Relaxed structures: Pbcn Mo2C(010) on Fm-3m Cu(111)

3 cells of Mo2C(010) on 13 of Cu(111), with [101] along [2-31]; the film is strained by +2.4% and −5.0% in the plane and +1.6% along its normal. The learned potential PET-MAD placed the film on the substrate, for up to three pairs of terminations. DFT then relaxed up to 6 Å on each side of the interface, with the rest of the substrate held and the rest of the film rigid, and the same atoms of each slab alone.

The interface (24 C, 78 Cu and 48 Mo atoms), relaxed in r2SCAN+rVV10:
150
Lattice="-1.262 6.5574 0 -10.0957 -4.3716 0 0 0 36" pbc="T T F"
Cu -8.833 -3.648 6.508
Cu -10.095 -1.462 6.508
Cu -7.571 -1.462 6.508
Cu -5.047 -1.462 6.508
Cu -8.833 0.724 6.508
Cu -6.309 0.724 6.508
Cu -3.785 0.724 6.508
Cu -1.261 0.724 6.508
Cu -7.571 2.909 6.508
Cu -5.047 2.909 6.508
Cu -2.523 2.909 6.508
Cu -3.785 5.095 6.508
Cu -1.261 5.095 6.508
Cu -10.096 -2.92 8.536
Cu -7.572 -2.92 8.536
Cu -8.834 -0.734 8.536
Cu -6.31 -0.734 8.536
Cu -3.786 -0.734 8.536
Cu -10.096 1.452 8.536
Cu -7.572 1.452 8.536
Cu -5.048 1.452 8.536
Cu -2.524 1.452 8.536
Cu -6.31 3.638 8.536
Cu -3.786 3.638 8.536
Cu -1.262 3.638 8.536
Cu -2.524 5.824 8.536
Cu -10.091 -4.369 10.568
Cu -8.829 -2.184 10.568
Cu -6.305 -2.184 10.568
Cu -10.091 0.002 10.568
Cu -7.567 0.002 10.568
Cu -5.043 0.002 10.568
Cu -2.519 0.002 10.568
Cu -8.829 2.188 10.568
Cu -6.305 2.188 10.568
Cu -3.781 2.188 10.568
Cu -1.257 2.188 10.568
Cu -5.043 4.374 10.568
Cu -2.519 4.374 10.568
Cu -8.857 -3.648 12.623
Cu -10.105 -1.46 12.614
Cu -7.558 -1.466 12.584
Cu -5.024 -1.447 12.598
Cu -8.817 0.737 12.624
Cu -6.318 0.743 12.629
Cu -3.781 0.74 12.63
Cu -1.269 0.739 12.63
Cu -7.569 2.905 12.618
Cu -5.029 2.914 12.59
Cu -2.514 2.919 12.636
Cu -3.786 5.119 12.606
Cu -1.26 5.095 12.635
Cu -7.603 -2.952 14.607
Cu -8.813 -0.769 14.594
Cu -6.262 -0.726 14.601
Cu -6.266 3.637 14.598
Cu -3.788 3.696 14.625
Cu -10.121 -2.907 14.714
Cu -3.771 -0.659 14.707
Cu -10.042 1.421 14.669
Cu -5.072 1.484 14.656
Cu -2.514 1.474 14.723
Cu -1.26 3.633 14.718
Cu -2.541 5.845 14.66
Cu -7.558 1.515 14.801
Cu -6.334 -2.279 16.487
Cu -7.555 -0.134 16.559
Cu -11.313 2.054 16.602
Cu -3.864 2.3 16.591
Cu -9.99 -0.172 16.679
Cu -2.548 4.372 16.735
Cu -5.167 4.513 16.668
Cu -8.79 -2.364 16.767
Cu -5.123 0.13 16.788
Cu -2.487 -0.01 16.982
Cu -1.332 2.204 16.979
Cu -8.855 2.007 17.384
Cu -6.266 2.336 17.408
C -9.069 0.329 18.59
C -6.094 4.07 18.582
C -1.901 1.111 18.66
Mo -9.966 -3.401 18.901
Mo -6.874 -2.375 18.896
Mo -7.026 0.263 18.928
Mo -3.933 1.258 18.902
Mo -4.069 3.857 18.869
Mo -1 4.93 18.86
C -8.439 -2.858 20.231
C -2.532 4.395 20.201
C -5.454 0.735 20.251
Mo -8.982 1.791 20.296
Mo -6.174 2.641 20.306
Mo -4.797 -1.174 20.358
Mo -9.104 -0.953 20.371
Mo -1.95 -0.251 20.37
Mo -1.854 2.483 20.369
Mo -9.853 -3.338 21.785
Mo -6.981 -2.429 21.769
Mo -6.924 0.3 21.778
Mo -4.043 1.204 21.79
C -7.583 2.215 21.849
Mo -3.955 3.938 21.77
Mo -1.112 4.856 21.768
C -10.528 -1.425 21.865
C -3.375 -0.712 21.863
Mo -4.841 -1.087 23.345
Mo -9.06 -1.047 23.346
Mo -1.909 -0.322 23.341
Mo -9.046 1.831 23.341
Mo -6.115 2.597 23.34
Mo -1.895 2.562 23.344
C -6.95 -1.068 23.38
C -11.154 1.845 23.377
C -4.008 2.58 23.38
Mo -9.879 -3.263 24.883
Mo -6.964 -2.511 24.885
C -9.054 0.391 24.857
Mo -6.935 0.38 24.883
Mo -4.019 1.132 24.885
C -1.903 1.119 24.857
C -6.11 4.034 24.857
Mo -3.99 4.023 24.883
Mo -1.075 4.775 24.885
C -8.421 -2.886 26.38
Mo -4.799 -1.149 26.446
Mo -9.104 -0.983 26.446
Mo -1.953 -0.254 26.446
C -5.477 0.756 26.38
Mo -9.005 1.765 26.446
Mo -1.854 2.494 26.446
Mo -6.16 2.66 26.446
C -2.532 4.399 26.38
Mo -9.853 -3.336 27.88
Mo -6.994 -2.441 27.885
Mo -6.908 0.307 27.88
Mo -4.049 1.202 27.885
Mo -3.963 3.95 27.88
Mo -1.105 4.845 27.885
C -10.527 -1.432 28.013
C -3.376 -0.704 28.013
C -7.583 2.211 28.013
Mo -4.981 -1.251 29.286
Mo -8.921 -0.872 29.28
Mo -1.77 -0.143 29.28
Mo -9.188 1.664 29.286
Mo -2.037 2.392 29.286
Mo -5.977 2.771 29.28
C -6.952 -1.068 29.556
C -11.159 1.847 29.556
C -4.008 2.575 29.556

The strained slab of Pbcn Mo2C(010) alone (24 C and 48 Mo atoms), relaxed in r2SCAN+rVV10:
72
Lattice="-1.262 6.5574 0 -10.0957 -4.3716 0 0 0 24" pbc="T T F"
C -9.053 0.397 6.526
C -1.902 1.126 6.526
C -6.108 4.04 6.526
Mo -10.037 -3.466 6.773
Mo -6.807 -2.296 6.773
Mo -7.092 0.177 6.773
Mo -11.013 0.618 6.773
Mo -3.862 1.347 6.773
Mo -4.147 3.82 6.773
C -8.422 -2.881 8.026
C -5.477 0.762 8.026
C -2.533 4.405 8.026
Mo -4.82 -1.151 8.272
Mo -9.079 -0.968 8.272
Mo -1.928 -0.24 8.272
Mo -9.027 1.764 8.272
Mo -1.875 2.492 8.272
Mo -6.134 2.675 8.272
Mo -9.855 -3.341 9.636
Mo -6.988 -2.42 9.637
Mo -6.911 0.302 9.636
Mo -4.043 1.223 9.637
Mo -3.966 3.944 9.636
Mo -1.099 4.865 9.637
C -10.525 -1.424 9.748
C -3.374 -0.695 9.748
C -7.58 2.219 9.748
C -6.949 -1.059 11.25
Mo -4.841 -1.076 11.224
Mo -9.057 -1.042 11.223
Mo -1.906 -0.313 11.223
Mo -9.048 1.838 11.224
C -11.156 1.855 11.25
Mo -6.113 2.601 11.223
C -4.005 2.584 11.25
Mo -1.897 2.567 11.224
C -9.054 0.397 12.738
C -1.903 1.126 12.738
C -6.109 4.04 12.738
Mo -9.879 -3.256 12.764
Mo -6.964 -2.504 12.765
Mo -6.934 0.386 12.764
Mo -4.019 1.139 12.765
Mo -3.99 4.029 12.764
Mo -1.075 4.782 12.765
C -8.421 -2.88 14.261
Mo -4.799 -1.142 14.326
Mo -9.104 -0.976 14.326
Mo -1.953 -0.247 14.326
C -5.476 0.763 14.261
Mo -9.005 1.772 14.326
Mo -1.854 2.501 14.326
Mo -6.16 2.667 14.326
C -2.532 4.406 14.261
Mo -9.852 -3.329 15.76
Mo -6.993 -2.434 15.766
Mo -6.908 0.314 15.76
Mo -4.049 1.209 15.766
Mo -3.963 3.957 15.76
Mo -1.104 4.852 15.766
C -10.527 -1.426 15.893
C -3.376 -0.697 15.893
C -7.583 2.217 15.893
Mo -4.981 -1.244 17.166
Mo -8.921 -0.865 17.161
Mo -1.77 -0.137 17.161
Mo -9.187 1.67 17.166
Mo -2.036 2.399 17.166
Mo -5.977 2.778 17.161
C -6.952 -1.061 17.437
C -11.159 1.853 17.437
C -4.008 2.582 17.437

The interface (24 C, 78 Cu and 48 Mo atoms), relaxed in r2SCAN+rVV10:
150
Lattice="-1.262 6.5574 0 -10.0957 -4.3716 0 0 0 38.4" pbc="T T F"
Cu -8.833 -3.648 7.7
Cu -10.095 -1.462 7.7
Cu -7.571 -1.462 7.7
Cu -5.047 -1.462 7.7
Cu -8.833 0.724 7.7
Cu -6.309 0.724 7.7
Cu -3.785 0.724 7.7
Cu -1.261 0.724 7.7
Cu -7.571 2.909 7.7
Cu -5.047 2.909 7.7
Cu -2.523 2.909 7.7
Cu -3.785 5.095 7.7
Cu -1.261 5.095 7.7
Cu -10.096 -2.92 9.727
Cu -7.572 -2.92 9.727
Cu -8.834 -0.734 9.727
Cu -6.31 -0.734 9.727
Cu -3.786 -0.734 9.727
Cu -10.096 1.452 9.727
Cu -7.572 1.452 9.727
Cu -5.048 1.452 9.727
Cu -2.524 1.452 9.727
Cu -6.31 3.638 9.727
Cu -3.786 3.638 9.727
Cu -1.262 3.638 9.727
Cu -2.524 5.824 9.727
Cu -10.091 -4.369 11.76
Cu -8.829 -2.184 11.76
Cu -6.305 -2.184 11.76
Cu -10.091 0.002 11.76
Cu -7.567 0.002 11.76
Cu -5.043 0.002 11.76
Cu -2.519 0.002 11.76
Cu -8.829 2.188 11.76
Cu -6.305 2.188 11.76
Cu -3.781 2.188 11.76
Cu -1.257 2.188 11.76
Cu -5.043 4.374 11.76
Cu -2.519 4.374 11.76
Cu -8.813 -3.659 13.78
Cu -10.077 -1.448 13.795
Cu -7.569 -1.434 13.788
Cu -5.038 -1.446 13.828
Cu -8.832 0.75 13.834
Cu -6.313 0.74 13.808
Cu -3.8 0.721 13.814
Cu -1.266 0.716 13.789
Cu -7.542 2.913 13.801
Cu -5.037 2.926 13.797
Cu -2.51 2.922 13.8
Cu -3.777 5.12 13.836
Cu -1.266 5.114 13.849
Cu -10.064 -2.967 15.747
Cu -7.533 -2.891 15.751
Cu -6.324 -0.695 15.85
Cu -2.536 1.425 15.792
Cu -5.06 1.486 15.847
Cu -3.765 3.646 15.83
Cu -1.205 3.633 15.841
Cu -8.816 -0.661 15.869
Cu -3.754 -0.729 15.939
Cu -10.113 1.439 15.941
Cu -7.543 1.469 15.912
Cu -6.284 3.666 15.866
Cu -2.524 5.855 15.999
Cu -8.864 -2.189 17.682
Cu -1.219 2.03 17.688
Cu -3.735 2.111 17.838
Cu -8.829 2.323 17.801
Cu -6.335 -2.115 17.859
Cu -5.081 0.03 17.857
Cu -2.472 4.214 17.851
Cu -6.357 2.268 18.008
Cu -4.965 4.294 17.968
Cu -7.546 0.071 18.194
Cu -11.271 2.179 18.175
Cu -10.152 -0.17 18.354
Cu -2.641 -0.077 18.403
C -5.62 3.325 19.734
C -8.611 -0.309 19.821
C -1.321 0.48 19.776
Mo -7.962 -2.214 20.042
Mo -2.008 2.379 20.04
Mo -4.954 -1.308 20.076
Mo -4.987 1.425 20.096
Mo -9.137 1.631 20.153
Mo -2.084 5.083 20.178
Mo -7.048 2.87 21.334
Mo -4.188 3.838 21.344
Mo -10.052 -3.449 21.366
C -6.469 -1.769 21.395
Mo -10.011 -0.751 21.372
Mo -2.821 -0.012 21.366
Mo -7.117 0.168 21.376
C -3.486 1.925 21.409
C -10.652 1.183 21.472
C -4.147 5.179 22.95
C -10.025 -2.106 22.965
Mo -7.903 -2.096 22.968
Mo -5.005 -1.382 22.952
Mo -9.194 1.52 22.999
C -7.071 1.545 22.954
Mo -4.951 1.55 22.964
Mo -2.055 2.257 22.969
Mo -2.024 5.206 23
C -4.976 0.08 24.423
C -9.177 2.999 24.433
C -2.037 3.722 24.431
Mo -10.039 -3.537 24.487
Mo -10.008 -0.669 24.486
Mo -7.095 0.092 24.47
Mo -2.857 0.072 24.474
Mo -7.056 2.979 24.476
Mo -4.157 3.744 24.472
Mo -7.867 -2.193 26.026
Mo -5.028 -1.283 26.028
C -8.552 -0.282 25.991
C -1.401 0.447 25.991
Mo -4.922 1.45 26.026
Mo -9.234 1.631 26.028
Mo -2.083 2.36 26.028
C -5.607 3.361 25.991
Mo -1.978 5.093 26.026
Mo -10.084 -3.46 27.495
C -6.449 -1.74 27.519
Mo -9.961 -0.747 27.495
Mo -2.81 -0.018 27.495
Mo -7.139 0.183 27.495
C -10.656 1.174 27.519
C -3.505 1.903 27.519
Mo -7.016 2.896 27.495
Mo -4.194 3.826 27.495
C -10.021 -2.106 29.137
Mo -7.854 -2.084 29.093
Mo -5.037 -1.396 29.087
Mo -9.243 1.519 29.087
C -7.077 1.537 29.137
Mo -4.909 1.559 29.093
Mo -2.092 2.247 29.087
C -4.132 5.18 29.137
Mo -1.965 5.202 29.093
Mo -9.89 -3.672 30.379
Mo -10.147 -0.539 30.379
Mo -6.946 -0.029 30.379
Mo -2.995 0.19 30.379
Mo -7.202 3.104 30.379
Mo -4.001 3.614 30.379
C -4.971 0.079 30.733
C -9.178 2.994 30.733
C -2.027 3.722 30.733

The strained slab of Pbcn Mo2C(010) alone (24 C and 48 Mo atoms), relaxed in r2SCAN+rVV10:
72
Lattice="-1.262 6.5574 0 -10.0957 -4.3716 0 0 0 24" pbc="T T F"
C -8.54 -0.263 6.566
C -1.389 0.465 6.566
C -5.596 3.38 6.566
Mo -8.046 -2.16 6.886
Mo -4.829 -1.281 6.886
Mo -5.102 1.483 6.886
Mo -9.035 1.634 6.886
Mo -1.884 2.362 6.886
Mo -2.157 5.126 6.886
Mo -9.987 -3.427 8.081
C -6.437 -1.721 8.097
Mo -10.04 -0.744 8.08
Mo -2.888 -0.015 8.08
Mo -7.043 0.216 8.081
C -10.644 1.194 8.097
C -3.493 1.922 8.097
Mo -7.095 2.899 8.08
Mo -4.098 3.859 8.081
C -10.013 -2.085 9.694
Mo -7.875 -2.081 9.691
Mo -5.001 -1.36 9.691
Mo -9.207 1.555 9.691
C -7.069 1.558 9.694
Mo -4.93 1.562 9.691
Mo -2.056 2.283 9.691
C -4.124 5.201 9.694
Mo -1.986 5.205 9.691
Mo -10.031 -3.53 11.216
Mo -9.994 -0.64 11.216
Mo -7.087 0.113 11.216
C -4.965 0.1 11.16
Mo -2.843 0.088 11.216
C -9.172 3.015 11.16
Mo -7.05 3.003 11.216
C -2.021 3.743 11.16
Mo -4.142 3.756 11.216
C -8.541 -0.264 12.723
C -1.39 0.465 12.723
C -5.597 3.379 12.723
Mo -7.857 -2.175 12.758
Mo -5.018 -1.265 12.76
Mo -4.912 1.468 12.758
Mo -9.224 1.649 12.76
Mo -2.073 2.378 12.76
Mo -1.967 5.111 12.758
Mo -10.073 -3.442 14.227
Mo -9.951 -0.728 14.227
Mo -2.799 0 14.227
Mo -7.129 0.201 14.227
Mo -7.006 2.915 14.227
Mo -4.184 3.844 14.227
C -6.439 -1.722 14.251
C -10.646 1.192 14.251
C -3.494 1.921 14.251
Mo -7.844 -2.066 15.825
Mo -5.026 -1.378 15.82
Mo -9.233 1.537 15.82
Mo -4.899 1.577 15.825
Mo -2.082 2.265 15.82
Mo -1.954 5.221 15.825
C -10.011 -2.088 15.869
C -7.067 1.555 15.869
C -4.122 5.198 15.869
Mo -9.88 -3.654 17.111
Mo -10.136 -0.521 17.111
Mo -6.935 -0.011 17.111
Mo -2.985 0.208 17.111
Mo -7.192 3.122 17.111
Mo -3.991 3.632 17.111
C -4.961 0.098 17.465
C -9.168 3.012 17.465
C -2.017 3.741 17.465
